Relaxed structures from a DFT study of the (10-11)[1-210] symmetric tilt grain boundary in hcp Zr

They can include metastable forms and reference structures, such as a clean host or a free molecule. Learned potentials proposed many of the starting structures, and made any amorphous part.

One form of the boundary (Zr20), relaxed in r2SCAN:
{"group": "Cmcm", "cell": {"a": 3.245, "b": 11.741, "c": 24.795}, "sites": [["Zr", "4c", 0, 0.3261, 0.75], ["Zr", "4c", 0, 0.4111, 0.25], ["Zr", "8f", 0, 0.0542, 0.1556], ["Zr", "8f", 0, 0.1762, 0.0434], ["Zr", "8f", 0, 0.2071, 0.6429], ["Zr", "8f", 0, 0.4404, 0.0565]]}

One form of the boundary (Zr20), relaxed in r2SCAN:
{"group": "Cmcm", "cell": {"a": 3.245, "b": 11.741, "c": 24.81}, "sites": [["Zr", "4c", 0, 0.1836, 0.75], ["Zr", "4c", 0, 0.4357, 0.75], ["Zr", "8f", 0, 0.0546, 0.6507], ["Zr", "8f", 0, 0.178, 0.5441], ["Zr", "8f", 0, 0.2017, 0.1494], ["Zr", "8f", 0, 0.437, 0.5549]]}

One form of the boundary (Zr48), relaxed in r2SCAN:
{"group": "Pmma", "cell": {"a": 29.742, "b": 3.245, "c": 11.741}, "sites": [["Zr", "2e", 0.25, 0, 0.4782], ["Zr", "2e", 0.25, 0, 0.7312], ["Zr", "2e", 0.25, 0, 0.992], ["Zr", "2f", 0.25, 0.5, 0.2322], ["Zr", "4i", 0.0044, 0, 0.132], ["Zr", "4i", 0.0779, 0, 0.484], ["Zr", "4i", 0.0899, 0, 0.7475], ["Zr", "4i", 0.1611, 0, 0.1032], ["Zr", "4i", 0.1671, 0, 0.3603], ["Zr", "4j", 0.0063, 0.5, 0.6325], ["Zr", "4j", 0.0779, 0.5, 0.9843], ["Zr", "4j", 0.0867, 0.5, 0.2471], ["Zr", "4j", 0.1659, 0.5, 0.6021], ["Zr", "4j", 0.1715, 0.5, 0.8638]]}

The cleaved cell (Zr20, net moment 1.9 μB), relaxed in r2SCAN:
20
Lattice="3.2451 0 0 -1.6225 5.8704 0 0 0 37.7954" pbc="T T F"
Zr 1.624 1.968 7.673
Zr 0.002 4.644 8.041
Zr 0.001 0.705 9.995
Zr 1.624 3.423 10.418
Zr 0.002 5.203 12.524
Zr 0.001 2.055 12.892
Zr 1.624 3.839 14.993
Zr 1.622 0.717 15.353
Zr 0 2.462 17.476
Zr 1.619 5.259 17.799
Zr 1.617 1.072 20.119
Zr -0.006 3.856 20.135
Zr 1.618 5.269 22.469
Zr -0.003 2.476 22.8
Zr 1.618 0.716 24.917
Zr 1.619 3.843 25.253
Zr -0.004 2.089 27.391
Zr -0.001 5.235 27.792
Zr 1.618 3.309 29.76
Zr -0.001 0.626 30.122

The cleaved cell (Zr20, net moment 2 μB), relaxed in r2SCAN:
20
Lattice="3.2451 0 0 -1.6225 5.8704 0 0 0 37.7954" pbc="T T F"
Zr 1.621 3.664 7.698
Zr -0.002 0.784 7.911
Zr 1.621 2.054 10.145
Zr -0.002 4.912 10.092
Zr -0.002 0.622 12.552
Zr 1.621 3.43 12.851
Zr -0.002 5.177 14.993
Zr -0.002 2.076 15.3
Zr 1.621 3.798 17.482
Zr 1.621 0.699 17.787
Zr -0.002 2.428 19.938
Zr 1.621 5.236 20.24
Zr 1.621 1.03 22.62
Zr -0.002 3.816 22.583
Zr 1.621 5.194 24.928
Zr -0.002 2.398 25.231
Zr 1.621 0.679 27.396
Zr 1.621 3.795 27.767
Zr -0.002 1.905 29.765
Zr -0.002 5.073 30.098
